Relaxed structures from a DFT study of one HCl molecule in phosphosilicate glass with one P to eight Si (modelled as Si32P4O74)

They can include metastable forms, forms that only their symmetry keeps from distorting, and reference structures, such as a clean host or a free molecule. Many lattices were held, and may come from another functional. Learned potentials proposed many of the starting structures, and made any amorphous part.

A cell of the film with one added HCl (1 Cl, 1 H, 74 O, 4 P and 32 Si atoms), relaxed in r2SCAN+rVV10:
112
Lattice="11.5615 0.1275 0.0346 0.1273 11.7925 -0.2104 0.0342 -0.2102 11.7808" pbc="T T T"
O 10.899 10.47 -0.131
O 4.828 10.468 0.217
O 9.904 3.769 0.346
O 9.254 8.483 0.494
O 1.725 10.763 0.932
O 11.061 6.718 1.196
O 3.757 3.72 1.277
O 1.624 5.256 1.307
O 5.736 8.237 1.59
Si 5.007 9.69 1.594
Si 9.792 7.671 1.761
Si 9.893 3.555 1.941
O 3.954 6.353 2.012
Si 3.103 4.987 2.054
P 0.369 5.71 2.107
O 3.557 9.398 2.25
O 10.174 2.06 2.44
O 8.743 6.644 2.374
Si 2.216 10.29 2.391
O 8.456 4.049 2.467
O 11.106 4.548 2.459
O 5.885 10.767 2.453
O 6.37 5.76 2.554
Si 5.327 6.997 2.579
O 10.526 11.242 2.781
O 10.272 8.616 2.931
Si 7.881 5.462 3.032
O 1.032 9.491 3.102
O 0.791 6.436 3.319
O 2.66 11.547 3.295
Si 11.037 9.88 3.519
Si 10.408 0.941 3.601
O 2.825 4.681 3.595
O 8.028 10.067 3.654
P 6.746 10.752 3.748
O 2.654 2.236 4.126
O 5.274 7.606 4.091
O 0.313 1.03 4.192
O 6.694 0.49 4.299
Si 1.903 0.863 4.47
H 11.61 6.615 4.456
O 7.961 5.351 4.631
O 9.255 1.069 4.733
Si 2.326 3.683 4.747
O 5.78 10.145 4.821
O 10.927 10.068 5.125
Si 7.752 1.302 5.249
O 0.766 3.784 5.154
O 7.406 2.871 5.282
Si 5.553 8.601 5.34
Cl 10.711 6.719 5.527
Si 8.263 4.196 5.731
O 9.812 3.758 5.766
O 1.684 9.051 5.851
O 2.144 0.562 6.041
O 3.184 3.958 6.083
O 2.853 6.585 6.127
O 6.842 8.144 6.189
O 4.272 8.735 6.297
Si 11.285 3.511 6.378
Si 0.292 9.701 6.4
Si 2.796 8.145 6.579
O 7.429 0.66 6.739
O 11.567 1.988 6.847
Si 3.526 5.311 6.878
O 5.138 5.406 6.927
O 7.699 4.78 7.126
O 0.5 11.097 7.201
Si 1.077 0.747 7.263
O 11.224 8.882 7.549
O 8.99 7.534 7.625
O 11.571 4.38 7.695
Si 7.459 7.992 7.676
O 8.928 2.265 7.944
Si 6.41 5.335 7.919
P 7.897 1.251 8.117
O 2.439 8.226 8.142
O 2.95 5.251 8.367
Si 10.332 7.908 8.427
O 6.652 6.834 8.473
O 7.385 9.37 8.488
O 1.858 1.182 8.62
O 6.61 1.823 8.838
O 11.087 6.586 8.922
O 8.23 -0.011 8.953
Si 11.306 5.018 9.127
O 6.131 4.388 9.196
Si 7.54 10.587 9.511
Si 2.683 8.397 9.711
O 9.992 4.343 9.844
O 9.972 8.694 9.776
O 6.044 11.044 9.841
Si 2.512 5.397 9.902
O 4.174 9.03 9.865
Si 6.53 3.034 9.953
O 3.567 11.566 10.012
O 1.036 4.736 10.06
Si 2.23 0.838 10.157
O 10.122 1.797 10.36
O 2.564 6.937 10.389
O 1.566 9.345 10.381
Si 4.658 10.474 10.418
P 9.555 3.092 10.681
O 7.975 3.185 10.7
O 3.59 4.615 10.787
O 0.953 0.152 10.866
O 8.331 10.286 10.886
O 2.755 2.136 10.976
O 5.377 2.694 11.034
Si 9.659 9.395 11.168
Si 0.922 10.49 11.335
Si 3.88 3.187 11.462

A cell of the film with one added HCl (1 Cl, 1 H, 74 O, 4 P and 32 Si atoms), relaxed in r2SCAN+rVV10:
112
Lattice="11.5615 0.1275 0.0346 0.1273 11.7925 -0.2104 0.0342 -0.2102 11.7808" pbc="T T T"
H 11.521 2.064 0.079
O 5.029 10.502 0.157
O 9.353 8.402 0.341
O 9.821 3.9 0.497
O 1.696 10.705 0.678
Cl 0.762 2.079 1.104
O 3.579 3.754 1.23
O 10.948 6.652 1.395
O 1.439 5.263 1.585
O 5.676 8.247 1.603
Si 5.02 9.735 1.56
Si 9.706 7.684 1.738
O 3.845 6.365 1.993
Si 9.72 3.611 2.091
Si 2.981 4.997 2.108
O 3.52 9.507 2.106
Si 2.129 10.322 2.175
O 8.519 6.794 2.337
P 0.197 5.715 2.437
O 8.253 4.167 2.462
O 5.833 10.798 2.502
O 9.754 2.088 2.59
Si 5.182 7.046 2.606
O 10.901 4.538 2.731
O 6.218 5.818 2.767
O 10.528 11.299 2.793
O 10.125 8.705 2.872
O 0.979 9.45 2.864
O 2.427 11.64 3.043
Si 7.777 5.579 3.084
Si 11.034 9.883 3.422
Si 10.285 0.977 3.649
O 2.865 4.694 3.674
O 0.486 6.421 3.675
O 8.005 10.157 3.674
P 6.711 10.815 3.784
O 0.196 1.232 4.141
O 2.634 2.237 4.128
O 5.06 7.745 4.074
O 6.639 0.554 4.345
Si 1.774 0.9 4.33
O 8.092 5.452 4.669
Si 2.386 3.671 4.813
O 9.223 0.971 4.883
O 5.784 10.196 4.885
O 11.066 9.994 5.038
O 7.463 2.931 5.239
Si 7.717 1.344 5.295
O 0.86 3.773 5.341
Si 5.557 8.632 5.327
Si 8.315 4.242 5.733
O 2.029 0.404 5.85
O 9.866 3.793 5.793
O 1.861 8.998 5.769
O 6.903 8.039 5.994
O 3.341 3.903 6.093
O 3.024 6.534 6.122
Si 0.433 9.582 6.296
Si 11.3 3.402 6.442
O 4.4 8.726 6.434
Si 2.922 8.089 6.574
O 7.344 0.795 6.808
O 11.542 1.85 6.848
Si 3.555 5.244 6.954
O 7.711 4.764 7.136
Si 1.095 0.607 7.167
O 0.559 10.936 7.194
O 5.131 5.334 7.257
O 9.126 7.43 7.346
O 11.391 8.594 7.305
Si 7.611 7.963 7.447
O 11.482 4.191 7.82
Si 6.525 5.366 8.048
O 8.931 2.297 8.088
O 2.501 8.136 8.116
O 7.655 9.422 8.118
P 7.844 1.329 8.191
O 2.711 5.173 8.317
Si 10.406 7.8 8.265
O 2.017 1.072 8.425
O 6.821 6.918 8.407
O 6.56 1.922 8.904
O 11.069 6.478 8.876
O 8.161 0.054 9.01
Si 11.232 4.923 9.198
Si 7.551 10.48 9.316
O 6.43 4.524 9.425
O 10.025 8.671 9.558
O 5.997 10.728 9.56
Si 2.6 8.29 9.698
Si 2.395 5.312 9.885
Si 2.331 0.753 9.985
O 9.879 4.363 9.951
O 4.072 8.871 10.043
O 3.615 11.442 9.95
Si 6.583 3.073 10.088
O 0.944 4.628 10.149
O 1.414 9.248 10.196
O 2.402 6.845 10.376
Si 4.677 10.331 10.375
O 0.979 0.073 10.562
O 10.374 1.922 10.623
O 3.565 4.578 10.688
O 8.271 10.089 10.705
O 2.879 2.062 10.773
O 8.025 2.954 10.845
P 9.579 3.131 10.861
Si 9.666 9.308 10.986
O 5.401 2.781 11.141
Si 0.861 10.461 11.109
Si 3.841 3.183 11.436
O 10.856 10.307 11.439

A cell of the film with one added HCl (1 Cl, 1 H, 74 O, 4 P and 32 Si atoms), relaxed in r2SCAN+rVV10:
112
Lattice="11.5615 0.1275 0.0346 0.1273 11.7925 -0.2104 0.0342 -0.2102 11.7808" pbc="T T T"
H 8.616 1.149 0.08
O 5.087 10.488 0.183
O 9.461 8.382 0.292
O 9.959 3.833 0.397
Cl 7.6 0.994 0.913
O 1.685 10.833 0.866
O 3.726 3.705 1.308
O 11.149 6.695 1.321
O 1.617 5.254 1.557
O 5.78 8.236 1.604
Si 5.078 9.703 1.57
Si 9.85 7.657 1.674
Si 9.892 3.579 2
O 3.993 6.329 2.041
O 3.562 9.426 2.059
Si 3.13 4.97 2.15
O 8.712 6.681 2.229
Si 2.217 10.288 2.283
P 0.356 5.724 2.367
O 10.184 2.077 2.463
O 8.433 4.079 2.463
O 5.84 10.769 2.547
O 11.072 4.535 2.586
Si 5.333 7.025 2.615
O 6.389 5.808 2.735
O 10.195 8.671 2.841
O 10.595 11.259 2.766
Si 7.945 5.522 3.033
O 1.05 9.423 2.953
O 2.648 11.513 3.237
Si 11.077 9.853 3.431
Si 10.449 0.949 3.6
O 0.609 6.403 3.628
O 2.975 4.643 3.708
O 8.04 10.121 3.681
P 6.757 10.8 3.8
O 5.173 7.728 4.074
O 0.361 1.068 4.173
O 2.774 2.171 4.231
O 6.715 0.544 4.332
Si 1.938 0.817 4.456
O 8.24 5.452 4.622
O 9.313 1.05 4.759
Si 2.44 3.629 4.83
O 5.836 10.204 4.924
O 11.037 9.981 5.048
Si 7.809 1.362 5.239
O 7.55 2.95 5.191
O 0.868 3.695 5.193
Si 5.597 8.632 5.341
Si 8.4 4.251 5.707
O 1.868 9.084 5.767
O 9.945 3.824 5.85
O 2.135 0.4 6.008
O 6.93 8.049 6.03
O 3.236 3.938 6.199
O 2.908 6.589 6.16
Si 0.416 9.595 6.303
Si 11.402 3.426 6.42
O 4.405 8.712 6.409
Si 2.9 8.156 6.585
O 7.452 0.822 6.76
O 0.051 1.756 6.843
Si 3.597 5.33 6.918
O 5.209 5.451 6.878
O 7.759 4.775 7.091
O 0.509 10.951 7.211
Si 1.11 0.606 7.255
O 11.426 8.539 7.268
O 9.106 7.506 7.409
Si 7.573 7.967 7.507
O 0.212 4.17 7.686
Si 6.475 5.361 7.871
O 9.065 2.273 8.021
O 2.478 8.279 8.129
P 7.985 1.305 8.157
O 7.502 9.392 8.228
Si 10.429 7.81 8.275
O 3.09 5.328 8.438
O 6.788 6.859 8.396
O 1.957 1.052 8.571
O 8.288 -0.023 8.894
O 6.742 1.879 8.946
O 10.979 6.44 8.893
O 6.131 4.433 9.143
Si 11.403 4.921 9.139
Si 7.581 10.529 9.348
O 10.174 8.755 9.546
Si 2.683 8.475 9.7
O 6.077 10.973 9.656
O 10.187 4.086 9.832
Si 2.577 5.487 9.949
O 4.17 9.078 9.907
Si 6.56 3.139 9.988
Si 2.309 0.877 10.145
O 1.12 4.786 10.086
O 3.654 11.636 10.156
O 1.557 9.46 10.292
O 2.529 7.033 10.405
Si 4.748 10.499 10.418
O 9.741 1.655 10.668
O 7.979 3.479 10.733
O 8.341 10.082 10.694
O 0.977 0.267 10.833
P 9.502 3.093 10.8
O 2.789 2.251 10.864
O 3.629 4.745 10.898
O 5.393 2.803 11.045
Si 9.751 9.338 10.981
Si 0.904 10.586 11.259
Si 3.892 3.268 11.48
O 10.905 10.346 11.502
